Relaxed point defects in BaLa3Al4O12 (Im-3m)

Each is one defect in a periodic cell, named by the atoms that it adds and removes. Nearby atoms may have rearranged, and its site needn't be the most stable one. Unless it was free, the lattice is the bulk crystal's, which may come from another functional.

One O vacancy (Al16Ba4La12O47), relaxed in r2SCAN:
79
Lattice="-7.6354 -7.6354 0 -7.6354 0 7.6354 15.2708 15.2708 -15.2708" pbc="T T T"
O 13.33 13.329 -15.265
O 9.536 9.579 -15.216
Al 5.733 5.733 -13.359
O 5.732 5.773 -11.454
O 5.925 9.524 -11.535
O 9.345 9.524 -11.535
La 11.41 15.239 -11.43
O 5.704 7.64 -9.594
O 1.895 3.821 -9.504
Al 1.91 5.736 -9.535
Al 5.711 5.721 -9.549
O 3.816 5.782 -9.488
O 3.828 9.489 -9.535
Al 5.749 9.547 -9.543
Al 9.522 9.547 -9.543
O 7.635 9.61 -9.534
O 5.74 11.457 -9.504
La 3.775 3.84 -7.667
La 3.856 7.62 -7.651
Ba 0 0.011 -7.625
La 0 3.811 -7.618
O 1.941 5.693 -7.629
O 5.676 9.581 -7.637
O -1.84 3.824 -5.761
O 1.84 3.824 -5.761
O 3.828 5.735 -5.782
Al -1.886 1.91 -5.725
O 0 1.932 -5.703
Al 1.886 1.91 -5.725
O 0 5.722 -5.659
Al 1.902 5.733 -5.724
O 5.676 7.634 -5.689
O 1.9 7.69 -5.692
Al 2.119 9.546 -5.725
O 3.881 9.536 -5.735
O -1.895 -1.869 -3.814
La -3.775 -0.032 -3.795
La 0 0.017 -3.825
O -1.84 1.875 -3.811
O 1.84 1.875 -3.811
Ba -3.809 3.824 -3.812
La 0 3.794 -3.841
Ba 3.809 3.824 -3.812
O 1.904 5.773 -3.818
La 0 7.549 -3.735
O 0 5.673 -1.962
O 1.931 7.64 -1.958
O -5.732 -3.818 -1.862
Al -5.711 -1.914 -1.914
O -3.816 -1.853 -1.853
Al -1.91 -1.899 -1.899
O -1.941 0.006 -1.942
O -3.828 1.853 -1.9
Al -1.902 1.912 -1.903
Al 1.902 1.912 -1.903
O 0 1.977 -1.914
O -1.904 3.817 -1.862
La 0 3.9 -0.086
O -5.704 -1.958 0.004
La -3.856 -0.015 -0.015
O -5.676 1.946 -0.001
O -1.931 5.677 0.004
O -1.9 1.943 0.055
O -9.536 -7.58 1.943
O -9.345 -3.9 1.889
O -5.925 -3.9 1.889
Al -9.522 -1.908 1.911
Al -5.749 -1.908 1.911
O -3.828 -1.9 1.853
O -5.676 -0.001 1.946
O -3.881 1.9 1.9
Al -2.119 1.911 1.911
O -7.635 -1.899 1.975
O -5.74 -1.869 3.821
La -7.635 -3.75 3.886
O -7.635 -1.949 5.686
O -5.694 0.006 5.693
La -11.41 -3.795 7.603
Ba -7.635 -0.022 7.613
